Relaxed point defects in Ga2Zn2S5 (P1)

Each is one defect in a periodic cell, named by the atoms that it adds and removes. Nearby atoms may have rearranged, and its site needn't be the most stable one. Unless it was free, the lattice is the bulk crystal's, which may come from another functional.

Zn in place of one Ga atom (Ga17S45Zn19, charge +1), relaxed in r2SCAN:
81
Lattice="-8.6759 -4.8605 -0.0002 2.1084 -9.7198 -0.0001 -0.9681 -2.4815 17.8418" pbc="T T T"
S -4.285 -11.821 0.647
S -1.096 -6.665 0.643
S -7.634 -6.671 0.677
Ga 1.108 -6.152 1.066
Ga -5.382 -6.37 1.202
S -6.075 -12.773 1.282
Ga -0.505 -10.933 1.333
S -4.324 -8.278 1.71
S -2.157 -3.281 1.806
Ga -2.289 -7.695 2.309
Ga -0.002 -2.946 2.36
Zn -4.176 -12.788 2.762
S -7.502 -9.679 2.944
S -1.047 -9.55 2.994
S -5.208 -4.987 3.035
S -8.661 -6.296 4.145
S -4.381 -11.084 4.235
S -2.178 -6.271 4.157
Zn 0.035 -5.875 4.641
Zn -2.164 -10.708 4.678
Zn -6.446 -5.923 4.671
S -5.344 -7.863 5.347
S 1.173 -7.8 5.333
S -3.162 -2.938 5.326
Ga -3.236 -7.2 5.918
Ga -1.037 -2.345 5.919
Ga -5.391 -12.034 5.986
S -2.117 -9.177 6.544
S -6.416 -4.336 6.531
S 0.074 -4.334 6.52
Ga 0.096 -8.694 7.134
Ga -4.214 -3.834 7.143
Ga -6.393 -8.714 7.166
S 1.027 -10.687 7.745
S -3.274 -5.825 7.747
S -5.471 -10.692 7.828
Zn -3.262 -10.211 8.404
Zn -7.56 -5.356 8.378
Zn -1.075 -5.362 8.37
S -6.425 -7.305 8.949
S 0.071 -7.306 8.942
S -2.122 -12.168 8.954
S -5.482 -13.493 10.036
S -1.097 -3.785 10.033
S -3.277 -8.626 10.058
Ga -3.335 -13.214 10.613
Ga -7.622 -8.361 10.601
Ga -1.125 -8.355 10.612
S -6.522 -10.223 11.182
S -0.035 -10.226 11.179
S -4.371 -5.374 11.19
Zn -6.581 -14.484 11.777
Zn -4.396 -9.618 11.792
Zn -2.229 -4.788 11.752
S -3.33 -11.675 12.427
S -7.623 -6.812 12.389
S -1.135 -6.809 12.417
Zn -7.586 -11.075 13.01
Zn -1.105 -11.087 13.001
Zn -5.413 -6.192 13.053
S -6.525 -13.059 13.638
S -2.225 -3.395 13.636
S -4.371 -8.2 13.67
Ga -8.74 -7.73 14.212
Ga -4.389 -12.558 14.333
Ga -2.221 -7.684 14.302
S -1.196 -9.657 14.83
S -7.671 -9.647 14.829
S -5.544 -4.832 14.934
Zn -7.649 -14.039 15.494
Zn -3.309 -4.391 15.547
Zn -5.454 -9.191 15.576
S -6.765 -16.108 15.945
S -4.452 -11.196 16.089
S -2.281 -6.344 16.078
Zn -8.815 -10.627 16.723
Zn -2.309 -10.647 16.739
Zn -6.763 -6.025 16.765
S -7.575 -12.48 17.143
S -1.069 -12.538 17.213
S -5.371 -7.729 17.307

Zn in place of one Ga atom (Ga17S45Zn19, atomic moments summing to 0.6 μB), loosely relaxed in r2SCAN:
81
Lattice="-8.6759 -4.8605 -0.0002 2.1084 -9.7198 -0.0001 -0.9681 -2.4815 17.8418" pbc="T T T"
S -3.364 -11.495 0.592
S -7.645 -6.688 0.629
S -1.229 -6.672 0.615
Ga -1.17 -11.197 1.178
Ga -5.418 -6.314 1.241
Ga 0.964 -6.263 1.171
S -6.609 -13.043 1.669
S -4.43 -8.238 1.791
S -2.239 -3.345 1.813
Zn -4.457 -12.59 2.342
Ga -2.338 -7.772 2.303
Ga -0.134 -2.891 2.287
S -7.605 -9.635 2.928
S -1.093 -9.619 2.91
S -5.398 -4.789 2.943
S -4.454 -11.066 4.145
S -8.717 -6.261 4.108
S -2.253 -6.257 4.11
Zn -2.245 -10.684 4.579
Zn -6.502 -5.833 4.595
Zn -0.056 -5.819 4.612
S -5.397 -7.783 5.324
S 1.105 -7.748 5.304
S -3.214 -2.906 5.301
Ga -5.43 -12.004 5.895
Ga -3.269 -7.176 5.881
Ga -1.087 -2.306 5.87
S -4.35 -14.019 6.515
S -2.159 -9.161 6.508
S 0.025 -4.293 6.51
Ga -6.431 -8.677 7.125
Ga 0.053 -8.674 7.098
Ga -4.246 -3.813 7.106
S 1.012 -10.654 7.714
S -3.287 -5.798 7.721
S -5.485 -10.657 7.76
Zn -3.274 -10.202 8.362
Zn -7.569 -5.339 8.362
Zn -1.086 -5.342 8.361
S -2.135 -12.161 8.934
S -6.437 -7.297 8.946
S 0.057 -7.3 8.925
S -5.453 -13.514 10.066
S -3.26 -8.648 10.058
S -1.074 -3.793 10.062
Ga -3.297 -13.221 10.614
Ga -7.599 -8.358 10.625
Ga -1.106 -8.36 10.609
S -6.491 -10.225 11.188
S -0.004 -10.228 11.184
S -4.299 -5.369 11.181
Zn -6.546 -14.514 11.81
Zn -4.355 -9.646 11.803
Zn -2.168 -4.788 11.81
S -3.274 -11.69 12.433
S -1.085 -6.832 12.433
S -7.575 -6.833 12.453
Zn -7.535 -11.078 13.03
Zn -1.047 -11.082 13.029
Zn -5.339 -6.228 13.024
S -6.489 -13.08 13.672
S -4.304 -8.231 13.677
S -2.114 -3.364 13.681
Ga -4.334 -12.585 14.339
Ga -2.153 -7.725 14.338
Ga -8.642 -7.728 14.362
S -7.609 -9.697 14.887
S -1.123 -9.694 14.88
S -5.412 -4.835 14.866
Zn -7.577 -14.084 15.569
Zn -5.389 -9.223 15.598
Zn -3.203 -4.362 15.59
S -6.547 -16.061 16.096
S -4.403 -11.231 16.086
S -2.201 -6.362 16.082
Zn -8.718 -10.765 16.808
Zn -2.24 -10.775 16.802
Zn -6.471 -5.88 16.83
S -7.505 -12.643 17.31
S -1.021 -12.628 17.311
S -5.317 -7.782 17.323
